Relaxed surfaces of ZnS4Hg2Cd (Pmm2)

Miller indices refer to the conventional cell with roughly a = 4.1 Å, b = 4.1 Å, c = 11.7 Å. A slab's termination, or an adsorbate's site, needn't be the most stable one. Unless it was free, the lattice is the bulk crystal's, which may come from another functional.

A (001) slab (2 Cd, 4 Hg, 8 S and 2 Zn atoms), relaxed in r2SCAN with the first 6 atoms held:
16
Lattice="5.7391 0 0 0.0056 5.7391 0 0 0 26.0896" pbc="T T F"
S 1.436 1.435 11.788
S 4.309 4.304 11.788
Zn 0 0 13.016
Zn 2.872 2.87 13.016
S 4.306 1.435 14.239
S 1.439 4.304 14.239
Hg 0 0 8.446
S 4.105 1.636 8.681
S 1.64 4.103 8.681
Cd 2.87 0 10.249
Cd 0.003 2.87 10.249
Hg 2.87 0 15.812
Hg 0.003 2.87 15.812
S 1.234 1.233 17.426
S 4.51 4.506 17.426
Hg 2.872 2.87 17.651

A (001) slab (1 Cd, 2 Hg, 4 S and 1 Zn atoms), relaxed in r2SCAN with the first 4 atoms held:
8
Lattice="4.0562 0 0 0 4.0601 0 0 0 24.5404" pbc="T T F"
Cd 2.028 2.03 10.261
S 0 2.03 11.788
Zn 0 0 13.016
S 2.028 0 14.239
Hg 0 0 7.104
S 2.028 0 8.704
Hg 2.028 2.03 15.916
S 0 2.03 17.288

A (100) slab (6 Cd, 12 Hg, 24 S and 6 Zn atoms), relaxed in r2SCAN with the first 24 atoms held:
48
Lattice="4.0601 0 0 0 23.4193 0 0 0 26.5485" pbc="T T F"
Zn 0 -0.002 11.246
S 2.03 4.332 11.246
Hg 0 5.882 11.246
S 2.03 10.48 11.246
Zn 0 11.707 11.246
S 2.03 16.042 11.246
Hg 0 17.591 11.246
S 2.03 22.189 11.246
S 0 1.221 13.274
Hg 2.03 2.776 13.274
S 0 7.44 13.274
Cd 2.03 8.953 13.274
S 0 12.93 13.274
Hg 2.03 14.486 13.274
S 0 19.15 13.274
Cd 2.03 20.662 13.274
Zn 0 -0.002 15.302
S 2.03 4.332 15.302
Hg 0 5.882 15.302
S 2.03 10.48 15.302
Zn 0 11.707 15.302
S 2.03 16.042 15.302
Hg 0 17.591 15.302
S 2.03 22.189 15.302
S 2.03 22.065 7.018
S 2.03 15.891 7.094
Zn 0 22.907 7.558
Hg 0 17.066 7.731
S 0 7.261 9.092
Hg 2.03 14.23 9.061
S 0 1.182 9.151
S 0 19.156 9.185
Cd 2.03 20.628 9.163
S 0 12.82 9.271
Hg 2.03 2.525 9.676
Cd 2.03 8.538 9.685
Hg 2.03 14.234 16.872
Cd 2.03 20.247 16.863
S 0 1.11 17.277
S 0 7.447 17.363
Cd 2.03 8.918 17.385
S 0 12.892 17.397
Hg 2.03 2.52 17.488
S 0 18.971 17.456
Hg 0 5.356 18.817
Zn 0 11.198 18.99
S 2.03 4.182 19.455
S 2.03 10.355 19.531

A (010) slab (6 Cd, 12 Hg, 24 S and 6 Zn atoms), relaxed in r2SCAN with the first 24 atoms held:
48
Lattice="4.0562 0 0 0 23.4193 0 0 0 26.5604" pbc="T T F"
S 0 1.23 11.25
Cd 2.028 2.757 11.25
S 0 7.377 11.25
Hg 2.028 8.933 11.25
S 0 12.94 11.25
Cd 2.028 14.466 11.25
S 0 19.087 11.25
Hg 2.028 20.643 11.25
Zn 0 0.002 13.28
S 2.028 4.27 13.28
Hg 0 5.828 13.28
S 2.028 10.489 13.28
Zn 0 11.712 13.28
S 2.028 15.979 13.28
Hg 0 17.538 13.28
S 2.028 22.199 13.28
S 0 1.23 15.31
Cd 2.028 2.757 15.31
S 0 7.377 15.31
Hg 2.028 8.933 15.31
S 0 12.94 15.31
Cd 2.028 14.466 15.31
S 0 19.087 15.31
Hg 2.028 20.643 15.31
S 0 18.942 6.954
S 0 12.76 7.247
Hg 2.028 20.125 7.576
Cd 2.028 13.97 7.739
S 2.028 22.243 8.981
S 2.028 4.113 9.108
Hg 0 17.527 9.113
S 2.028 10.316 9.205
Zn 0 11.465 9.215
S 2.028 16.017 9.218
Zn 0 23.097 9.65
Hg 0 5.393 9.742
Hg 0 17.103 16.818
Zn 0 11.388 16.911
S 2.028 4.308 17.343
Zn 0 23.174 17.346
Hg 0 5.818 17.448
S 2.028 22.025 17.355
S 2.028 15.823 17.452
S 2.028 10.533 17.58
Cd 2.028 2.261 18.821
Hg 2.028 8.415 18.984
S 0 1.051 19.314
S 0 7.232 19.607
